Relaxed surfaces of Ga2GeS (I-42d)

Miller indices refer to the conventional cell with roughly a = 5.7 Å, c = 11.5 Å. A slab's termination, or an adsorbate's site, needn't be the most stable one. Unless it was free, the lattice is the bulk crystal's, which may come from another functional.

A (110) slab (12 Ga, 6 Ge and 6 S atoms), relaxed in r2SCAN+rVV10:
24
Lattice="6.8762 0 0 -2.3818 6.4506 0 0 0 23.8115" pbc="T T F"
Ge -1.066 3.025 6.455
S 3.397 0.063 7.063
Ga 3.676 2.396 7.441
Ga -0.951 5.289 7.408
Ga -0.117 2.524 8.709
S 6.83 0.04 8.877
Ge 2.143 3.305 9.036
Ga 2.152 5.702 8.998
S 5.58 3.279 10.816
Ga -1.26 5.697 10.916
Ge 3.395 0.07 10.96
Ga 3.263 2.473 11.003
Ga -0.175 2.473 12.808
Ge 6.833 0.07 12.851
Ga 2.178 5.697 12.895
S 2.142 3.279 12.995
Ge 5.581 3.305 14.776
Ga -1.287 5.702 14.813
S 3.392 0.04 14.935
Ga 3.321 2.524 15.102
Ga 0.238 2.396 16.37
Ga 2.487 5.289 16.403
S 6.835 0.063 16.749
Ge 2.372 3.025 17.357

A (102) slab (24 Ga, 12 Ge and 12 S atoms), relaxed in r2SCAN+rVV10:
48
Lattice="5.5592 0 0 0 15.8411 0 0 0 23.884" pbc="T T F"
Ge 2.954 9.886 6.418
Ge 2.994 5.914 6.511
S 2.771 13.952 6.995
S 2.754 1.973 7.063
Ga 1.741 7.948 7.279
Ga 1.685 11.763 7.308
Ga 1.738 4.107 7.515
Ga 1.65 0.001 7.594
Ga 4.074 9.848 8.627
Ga 3.945 5.954 8.815
Ge 5.447 11.833 8.87
Ga 4.137 13.841 8.924
S 5.489 7.893 8.955
Ge 5.383 0.037 9.091
Ga 4.07 2.04 9.083
S 5.478 3.969 9.054
S 2.696 9.901 10.818
Ge 2.717 5.978 10.905
Ga 1.276 11.846 10.859
S 2.687 13.879 10.916
Ga 1.326 0.075 11.01
Ga 1.284 7.914 10.984
Ge 2.694 2.053 11.054
Ga 1.317 4.028 11.114
Ga 4.097 9.92 12.77
Ge 5.474 11.896 12.83
Ga 4.064 6.034 12.9
Ga 4.105 13.873 12.874
S 5.467 0.07 12.968
Ga 4.055 2.103 13.025
Ge 5.496 7.97 12.979
S 5.475 4.047 13.066
S 2.698 9.98 14.83
Ga 1.29 11.909 14.801
Ge 2.603 13.912 14.793
S 2.71 6.055 14.929
Ga 1.357 0.107 14.96
Ge 2.667 2.116 15.014
Ga 1.166 7.994 15.069
Ga 1.295 4.1 15.257
Ga 4.429 13.948 16.29
Ga 4.517 9.842 16.369
Ga 4.464 2.185 16.576
Ga 4.52 6 16.605
S 5.534 11.975 16.821
S 5.551 15.838 16.889
Ge 0.214 8.034 17.373
Ge 0.175 4.062 17.466

A (211) slab (20 Ga, 10 Ge and 10 S atoms), relaxed in r2SCAN+rVV10 with the first 14 atoms held:
40
Lattice="6.8762 0 0 0.1346 10.4439 0 0 0 25.7489" pbc="T T F"
Ga 4.717 9.736 10.902
Ge 5.82 5.236 11.219
Ga 3.552 5.975 11.495
Ge 4.629 1.509 11.826
Ga 2.361 2.23 12.143
S 3.573 8.225 12.433
Ga 1.279 8.98 12.764
S 2.382 4.497 13.04
Ga 0.088 5.269 13.33
Ge 1.191 0.769 13.647
Ga 5.799 1.507 13.923
Ge 0.135 7.485 14.254
Ga 4.743 8.207 14.571
S 5.82 3.757 14.861
Ge 6.854 9.692 6.751
S 6.052 7.459 7.535
Ga 4.88 0.551 7.722
S 4.689 2.865 8.108
Ga 3.89 7.539 8.263
Ge 3.357 9.745 8.865
Ga 1.032 10.294 8.95
Ga 2.714 3.627 8.999
Ge 2.38 5.988 9.317
Ga 6.933 6.742 9.632
S 1.117 2.173 9.882
Ga 5.753 3.011 10.308
S 6.976 8.921 10.669
Ga 3.585 4.538 15.29
S 4.628 0.036 15.429
Ga 2.313 0.748 15.788
Ge 3.6 6.795 16.177
Ga 1.331 7.504 16.36
Ge 2.264 3.033 16.674
Ga 6.827 3.719 17.231
S 1.465 9.675 17.277
Ga 5.342 7.666 17.636
Ga 6.036 10.215 17.65
S 0.154 6.092 17.927
Ga 3.99 2.602 18.245
Ge 6.118 1.963 19.016

A (103) slab (32 Ga, 16 Ge and 16 S atoms), relaxed in r2SCAN+rVV10:
64
Lattice="5.5592 0 0 0 20.1361 0 0 0 26.4008" pbc="T T F"
Ge 0.331 10.916 6.893
Ge 3.814 1.659 7.201
Ga 5.126 8.755 7.708
Ga 1.901 3.024 8.128
S 2.662 5.245 8.11
Ga 4.493 12.556 8.078
S 0.009 14.776 8.144
Ga 1.159 6.962 8.732
S 5.512 18.58 8.869
Ga 4.426 16.535 9.041
Ga 3.864 0.173 9.056
S 2.896 8.651 9.122
Ga 1.463 10.564 9.093
Ge 5.293 2.643 9.196
Ge 2.734 12.492 9.698
Ga 4.029 4.631 9.965
Ga 1.357 14.418 10.053
Ge 2.593 16.403 10.533
Ge 5.438 6.411 10.688
Ga 1.237 18.356 10.862
S 2.606 0.148 11.102
Ga 4.052 8.287 11.173
Ga 1.005 2.049 11.286
S 5.497 10.223 11.307
Ga 4.064 12.085 11.674
S 2.562 3.992 11.85
S 5.473 14.072 12.034
Ga 4.092 16.051 12.427
Ga 1.246 5.943 12.565
Ge 5.445 17.996 12.802
Ge 2.606 7.874 13.051
Ga 4.029 19.923 13.139
Ga 1.25 9.835 13.262
Ge 5.385 1.749 13.35
Ge 2.665 11.763 13.599
Ga 4.026 3.68 13.836
Ga 1.313 13.707 13.974
S 2.694 15.686 14.367
S 5.341 5.631 14.551
Ga 1.284 17.674 14.727
Ga 3.785 7.573 15.115
S 2.718 19.536 15.094
Ga 1.273 1.335 15.228
S 5.385 9.474 15.299
Ga 4.017 11.402 15.539
Ge 2.658 3.211 15.712
Ge 5.373 13.356 15.868
Ga 4.137 15.341 16.348
Ga 1.249 4.991 16.436
Ge 5.514 17.266 16.702
Ge 2.513 6.98 17.205
S 0.117 0.972 17.279
Ga 1.084 9.45 17.345
Ga 4.243 19.195 17.308
Ga 1.647 13.224 17.359
S 2.732 11.178 17.532
Ga 3.939 2.661 17.669
S 5.441 4.378 18.291
Ga 4.681 6.599 18.272
S 2.789 14.983 18.257
Ga 1.713 17.203 18.323
Ga 2.347 0.868 18.693
Ge 1.035 7.963 19.2
Ge 3.11 18.842 19.508

A (001) slab (12 Ga, 6 Ge and 6 S atoms), relaxed in r2SCAN+rVV10:
24
Lattice="5.5592 0 0 0 5.5592 0 0 0 30.8655" pbc="T T F"
Ge 5.22 3.101 8.024
Ga 1.345 1.491 8.108
S 2.829 5.467 8.53
Ga 4.267 1.476 9.766
Ga 1.317 4.002 9.758
Ge 2.789 2.746 11.202
S 0.003 5.519 11.182
Ga 1.445 1.323 12.602
Ga 4.118 4.17 12.606
S 0.001 2.747 13.992
Ge 2.78 5.526 14.055
Ga 4.169 1.353 15.433
Ga 1.39 4.14 15.433
Ge 0 5.526 16.811
S 2.778 2.747 16.873
Ga 1.335 1.323 18.264
Ga 4.221 4.17 18.259
Ge 5.55 2.746 19.664
S 2.777 5.519 19.684
Ga 4.072 1.476 21.1
Ga 1.463 4.002 21.108
S 5.51 5.467 22.336
Ga 1.435 1.491 22.758
Ge 3.118 3.101 22.842

A (110) slab (20 Ga, 10 Ge and 10 S atoms), relaxed in r2SCAN+rVV10 with the first 16 atoms held:
40
Lattice="6.8762 0 0 -2.3818 6.4506 0 0 0 31.6734" pbc="T T F"
Ge 0 0 12.888
Ga -0.046 2.401 12.911
S 2.247 3.225 12.888
Ga 2.226 5.662 12.866
Ga -1.237 5.626 14.832
S 3.438 0 14.854
Ga 3.417 2.437 14.876
Ge -1.191 3.225 14.854
S 0 0 16.819
Ga -0.021 2.437 16.797
Ge 2.247 3.225 16.819
Ga 2.201 5.626 16.841
Ge 3.438 0 18.785
Ga 3.392 2.401 18.763
S -1.191 3.225 18.785
Ga -1.212 5.662 18.807
Ge -0.97 2.946 6.485
S 1.08 6.435 7.025
Ga 3.747 2.309 7.4
Ga -0.886 5.218 7.418
Ga -0.045 2.452 8.754
S -2.363 6.417 8.898
Ge 2.226 3.233 8.986
Ga 2.217 5.625 8.965
Ga 3.383 2.396 10.924
S 5.689 3.202 10.882
Ge 1.076 6.445 10.92
Ga -1.195 5.632 10.951
Ga -0.055 2.396 20.75
Ga 2.243 5.632 20.722
S 2.251 3.202 20.791
Ge -2.362 6.445 20.754
Ge 5.664 3.233 22.688
Ga -1.222 5.625 22.708
S 1.075 6.417 22.775
Ga 3.393 2.452 22.919
Ga 0.308 2.309 24.273
Ga 2.552 5.218 24.256
S -2.359 6.435 24.648
Ge 2.469 2.946 25.189
